Relaxed surfaces of CsS4Nb4Ta26 (Fmmm)

Miller indices refer to the conventional cell with roughly a = 9.9 Å, b = 4.7 Å, c = 58.3 Å. A slab's termination, or an adsorbate's site, needn't be the most stable one. Unless it was free, the lattice is the bulk crystal's, which may come from another functional.

A (315) slab (4 Cs, 16 Nb, 16 S and 104 Ta atoms), relaxed in r2SCAN with the first 64 atoms held:
140
Lattice="8.6038 0 0 0.6795 29.6575 0 0 0 28.3933" pbc="T T F"
Ta 3.034 11.971 11.932
Ta 5.907 11.956 11.936
Ta 8.764 11.96 11.922
Ta 2.037 19.037 12.221
Ta 7.744 19.046 12.184
Ta 4.89 19.062 12.207
S 0.917 25.533 12.204
Nb 5.043 2.268 12.426
Nb 2.202 2.26 12.461
Ta 7.924 2.447 12.487
S 3.973 25.474 12.452
Ta 1.177 9.405 12.731
Ta 4.041 9.392 12.722
Ta 6.917 9.389 12.733
Cs 6.747 27.758 12.863
Ta 3.034 16.453 12.996
Ta 5.897 16.47 12.994
Ta 8.774 16.467 13.005
Ta 4.89 23.412 13.24
S 0.238 0.385 13.275
Nb 2.009 23.599 13.266
Nb 7.772 23.591 13.301
S 3.294 0.326 13.523
Ta 2.174 6.821 13.506
Ta 5.07 6.813 13.543
Ta 7.924 6.797 13.52
Ta 1.177 13.888 13.795
Ta 4.05 13.899 13.805
Ta 6.908 13.903 13.791
Ta 8.749 20.947 14.034
Ta 5.922 20.934 14.088
Ta 3.034 21.01 14.078
Ta 6.068 4.216 14.315
Ta 3.179 4.292 14.305
Ta 0.352 4.279 14.359
Ta 2.194 11.323 14.602
Ta 5.051 11.327 14.588
Ta 7.924 11.338 14.598
Ta 1.177 18.429 14.873
Ta 4.031 18.413 14.85
Ta 6.927 18.404 14.887
S 5.808 24.9 14.871
Nb 1.33 1.635 15.093
Nb 7.092 1.627 15.128
S 8.864 24.841 15.119
Ta 4.211 1.813 15.153
Ta 0.327 8.759 15.388
Ta 3.204 8.756 15.4
Ta 6.068 8.772 15.397
Cs 3.034 27.125 15.53
Ta 2.184 15.836 15.66
Ta 5.061 15.834 15.672
Ta 7.924 15.82 15.662
Ta 1.177 22.779 15.906
Nb 6.9 22.966 15.932
S 5.808 29.409 15.941
Nb 4.058 22.957 15.967
Ta 1.357 6.18 16.21
Ta 4.211 6.164 16.186
Ta 7.065 6.188 16.173
S 8.864 29.35 16.189
Ta 0.337 13.266 16.472
Ta 3.194 13.269 16.458
Ta 6.068 13.255 16.462
S 1.072 4.164 7.85
S 7.063 24.837 8.875
Ta 7.636 5.463 9.197
Ta 1.996 5.981 9.192
Ta 4.78 5.665 9.256
Ta 1.06 12.507 9.483
Ta 6.774 12.516 9.484
Ta 3.917 12.554 9.483
Ta 2.888 3.467 9.666
Ta 2.874 19.48 9.724
Ta 5.78 19.511 9.732
Ta 8.637 19.626 9.741
Nb 0.098 3.052 9.807
Nb 5.898 3.083 9.944
Ta 2.072 10.069 10.099
Ta 4.945 10.089 10.083
Ta 7.81 10.08 10.107
S 3.812 1.36 10.342
S 7.275 1.081 10.43
Ta 1.061 17.134 10.397
Ta 3.95 17.105 10.393
Ta 6.806 17.092 10.393
Cs 2.151 28.39 10.42
Ta 8.387 24.025 10.651
Nb 5.637 24.108 10.684
Ta 0.266 7.506 10.84
Nb 2.825 23.961 10.798
Ta 6.036 7.54 10.866
Ta 3.204 7.616 10.964
Ta 2.117 14.54 11.126
Ta 4.99 14.533 11.138
Ta 7.853 14.544 11.128
Ta 3.983 21.553 11.341
Ta 1.116 21.592 11.396
Ta 6.846 21.607 11.388
Ta 1.164 4.91 11.672
Ta 4.036 4.937 11.733
Ta 6.886 4.949 11.694
Ta 2.216 20.277 16.699
Ta 5.065 20.289 16.661
Ta 7.938 20.315 16.721
Ta 2.255 3.619 17.006
Ta 7.985 3.634 16.997
Ta 5.118 3.673 17.053
Ta 1.249 10.681 17.265
Ta 4.111 10.693 17.256
Ta 6.985 10.686 17.268
Ta 5.897 17.61 17.43
Ta 3.066 17.685 17.527
Nb 6.276 1.264 17.596
Ta 8.836 17.72 17.553
Nb 3.464 1.117 17.709
Ta 0.715 1.201 17.742
Ta 2.296 8.134 18
Ta 5.151 8.12 18
Ta 8.04 8.092 17.996
S 1.827 24.145 17.963
Cs 7.63 26.493 17.973
S 5.29 23.866 18.051
Ta 1.291 15.145 18.286
Ta 4.156 15.137 18.31
Ta 7.03 15.157 18.294
Nb 3.203 22.143 18.449
Nb 9.004 22.173 18.586
Ta 0.465 5.6 18.653
Ta 3.321 5.714 18.661
Ta 6.228 5.745 18.669
Ta 6.214 21.759 18.727
Ta 2.327 12.709 18.909
Ta 5.184 12.672 18.91
Ta 8.042 12.719 18.91
Ta 4.321 19.561 19.137
Ta 7.105 19.244 19.201
Ta 1.465 19.763 19.196
S 2.038 0.389 19.518
S 8.029 21.062 20.543

A (100) slab (2 Cs, 8 Nb, 8 S and 52 Ta atoms), relaxed in r2SCAN with the first 23 atoms held:
70
Lattice="4.6151 0 0 2.3076 28.8552 0 0 0 25.0535" pbc="T T F"
Nb 2.308 3.954 11.574
Ta 4.615 6.356 11.562
Ta 2.308 8.633 11.62
Ta 4.615 10.953 11.604
Ta 2.308 13.267 11.587
Ta 4.615 15.589 11.587
Ta 2.308 17.902 11.604
Ta 4.615 20.222 11.62
Ta 2.308 22.499 11.562
Nb 4.615 24.901 11.574
S 4.615 2.317 11.754
S 2.308 26.538 11.754
Cs 2.308 0 13.299
Ta 4.615 4.141 13.299
Ta 2.308 6.285 13.299
Ta 4.615 8.613 13.299
Ta 2.308 10.968 13.299
Ta 4.615 13.28 13.299
Ta 2.308 15.576 13.299
Ta 4.615 17.887 13.299
Ta 2.308 20.242 13.299
Ta 4.615 22.57 13.299
Ta 2.308 24.714 13.299
Ta 2.308 4.869 8.057
Ta 4.615 23.986 8.057
Ta 4.615 6.54 8.348
Ta 2.308 22.315 8.348
Ta 2.308 8.625 8.412
Ta 4.615 10.977 8.43
Ta 2.308 17.878 8.43
Ta 4.615 20.23 8.412
Ta 2.308 13.263 8.452
Ta 4.615 15.593 8.452
Cs 0 0 9.008
S 2.308 2.737 9.191
S 4.615 26.118 9.191
Nb 4.615 4.069 9.878
Ta 4.615 8.698 9.947
Ta 2.308 10.956 9.925
Ta 4.615 13.268 9.935
Ta 2.308 15.587 9.935
Ta 4.615 17.899 9.925
Ta 2.308 20.157 9.947
Nb 2.308 24.786 9.878
Ta 2.308 6.41 10.027
Ta 4.615 22.446 10.027
Ta 2.308 8.697 14.91
Ta 4.615 10.972 14.944
Ta 2.308 17.884 14.944
Ta 4.615 20.159 14.91
Nb 2.308 4.071 14.992
Ta 4.615 6.414 14.993
Ta 2.308 13.276 14.962
Ta 4.615 15.579 14.962
Ta 2.308 22.441 14.993
Nb 4.615 24.784 14.992
S 4.615 2.493 15.173
S 2.308 26.362 15.173
Ta 2.308 10.965 16.446
Ta 4.615 13.263 16.446
Ta 2.308 15.593 16.446
Ta 4.615 17.89 16.446
Ta 4.615 8.707 16.491
Ta 2.308 20.148 16.491
Ta 2.308 6.606 16.582
Ta 4.615 22.249 16.582
Nb 4.615 4.402 16.673
Nb 2.308 24.453 16.673
S 2.308 4.352 17.602
S 4.615 24.503 17.602

A (012) slab (5 Cs, 20 Nb, 20 S and 130 Ta atoms), relaxed in r2SCAN with the first 71 atoms held:
175
Lattice="10.2181 0 0 -5.1091 29.222 0 0 0 29.3197" pbc="T T F"
Cs 0 0.729 12.381
Ta 0 14.206 12.563
Ta 3.397 14.193 12.565
Ta 6.821 14.193 12.565
S -1.545 27.663 12.747
S 1.545 27.663 12.747
Ta -1.696 11.909 12.93
Ta 1.696 11.909 12.93
Ta 5.109 11.924 12.928
Ta 0 25.861 13.035
Nb -3.384 26.047 13.006
Nb 3.384 26.047 13.006
Ta 0 9.598 13.3
Ta 3.43 9.618 13.296
Ta 6.788 9.618 13.296
Ta -1.737 23.674 13.385
Ta 1.737 23.674 13.385
Ta 5.109 23.745 13.374
Ta 5.109 7.299 13.667
Ta 1.737 7.37 13.656
Ta 8.481 7.37 13.656
Ta -3.43 21.426 13.745
Ta 0 21.446 13.742
Ta 3.43 21.426 13.745
Nb 3.384 4.998 14.035
Nb 6.834 4.998 14.035
Ta 0 5.183 14.006
Ta -1.696 19.135 14.111
Ta 1.696 19.135 14.111
Ta 5.109 19.12 14.114
S 1.545 3.381 14.294
S 8.674 3.381 14.294
Ta 0 16.838 14.479
Ta 3.397 16.851 14.476
Ta 6.821 16.851 14.476
Cs 5.109 1.093 14.66
Ta -1.712 14.558 14.843
Ta 1.712 14.558 14.843
Ta 5.109 14.571 14.841
S -3.564 28.027 15.026
S 3.564 28.027 15.026
Ta 0 12.288 15.206
Ta 3.414 12.273 15.209
Ta 6.805 12.273 15.209
Ta 5.109 26.226 15.314
Nb -1.725 26.411 15.284
Nb 1.725 26.411 15.284
Ta -1.679 9.983 15.575
Ta 1.679 9.983 15.575
Ta 5.109 9.963 15.578
Ta -3.372 24.039 15.664
Ta 3.372 24.039 15.664
Ta 0 24.109 15.652
Ta 0 7.664 15.946
Ta 3.372 7.734 15.935
Ta 6.847 7.734 15.935
Ta -1.679 21.79 16.023
Ta 1.679 21.79 16.023
Ta 5.109 21.811 16.02
Nb 1.725 5.362 16.314
Nb 8.493 5.362 16.314
Ta 5.109 5.547 16.284
Ta 0 19.485 16.392
Ta 3.414 19.5 16.39
Ta 6.805 19.5 16.39
S 3.564 3.746 16.573
S 6.654 3.746 16.573
Ta -1.712 17.215 16.755
Ta 1.712 17.215 16.755
Ta 5.109 17.202 16.757
Cs 0 1.458 16.938
S -1.759 26.444 8.048
S 1.759 26.444 8.048
Nb -3.397 24.687 8.421
Nb 3.397 24.687 8.421
Ta 0 24.861 8.489
Ta 5.109 22.647 8.939
Ta -1.709 22.68 8.889
Ta 1.709 22.68 8.889
Ta -3.403 20.504 9.308
Ta 0 20.508 9.323
Ta 3.403 20.504 9.308
Ta -1.697 18.309 9.666
Ta 1.697 18.309 9.666
Ta 5.109 18.303 9.669
Cs 5.109 0.16 9.78
Ta 0 16.062 10.016
Ta 3.411 16.07 10.026
Ta 6.807 16.07 10.026
Ta -1.695 13.825 10.383
Ta 1.695 13.825 10.383
Ta 5.109 13.828 10.382
Ta 5.109 25.394 10.595
Nb -1.779 25.522 10.617
Nb 1.779 25.522 10.617
S -3.582 27.239 10.696
S 3.582 27.239 10.696
Ta 0 11.565 10.757
Ta 3.409 11.566 10.757
Ta 6.809 11.566 10.757
S 3.377 3.26 10.96
S 6.841 3.26 10.96
Ta 1.701 9.317 11.11
Ta 5.109 9.333 11.126
Ta 8.517 9.317 11.11
Ta -3.374 23.228 11.126
Ta 3.374 23.228 11.126
Ta 0 23.296 11.126
Ta 0 7.096 11.423
Ta 3.415 7.084 11.416
Ta 6.803 7.084 11.416
Ta -1.695 20.981 11.497
Ta 1.695 20.981 11.497
Ta 5.109 20.986 11.504
Ta 5.109 4.782 11.766
Nb 1.856 4.926 11.824
Nb 8.362 4.926 11.824
Ta 0 18.71 11.854
Ta 3.401 18.703 11.86
Ta 6.817 18.703 11.86
Ta -1.7 16.448 12.21
Ta 1.7 16.448 12.21
Ta 5.109 16.447 12.208
Ta 0 14.961 17.111
Ta 3.409 14.961 17.11
Ta 6.809 14.961 17.11
Ta -1.708 12.706 17.46
Ta 1.708 12.706 17.46
Ta 5.109 12.699 17.466
Nb -3.253 26.483 17.496
Nb 3.253 26.483 17.496
Ta 0 26.626 17.554
Ta 0 10.423 17.816
Ta 3.414 10.427 17.823
Ta 6.804 10.427 17.823
Ta -1.694 24.325 17.903
Ta 1.694 24.325 17.903
Ta 5.109 24.313 17.897
Ta 5.109 8.113 18.193
Ta 1.735 8.181 18.194
Ta 8.483 8.181 18.194
Ta -3.408 22.091 18.209
Ta 0 22.075 18.194
Ta 3.408 22.091 18.209
S -1.732 28.148 18.36
S 1.732 28.148 18.36
S 1.527 4.17 18.623
S 8.691 4.17 18.623
Ta -1.7 19.843 18.563
Ta 1.7 19.843 18.563
Ta 5.109 19.844 18.563
Nb 3.33 5.886 18.702
Nb 6.888 5.886 18.702
Ta 0 6.015 18.725
Ta 0 17.581 18.938
Ta 3.414 17.583 18.937
Ta 6.804 17.583 18.937
Ta -1.698 15.339 19.293
Ta 1.698 15.339 19.293
Ta 5.109 15.347 19.304
Cs 5.109 2.026 19.54
Ta 0 13.106 19.651
Ta 3.412 13.099 19.653
Ta 6.806 13.099 19.653
Ta -1.706 10.905 20.012
Ta 1.706 10.905 20.012
Ta 5.109 10.9 19.996
Ta 3.4 8.728 20.431
Ta 6.818 8.728 20.431
Ta 0 8.762 20.38
Ta 5.109 6.548 20.831
Nb 1.712 6.722 20.899
Nb 8.506 6.722 20.899
S 3.35 4.964 21.271
S 6.868 4.964 21.271
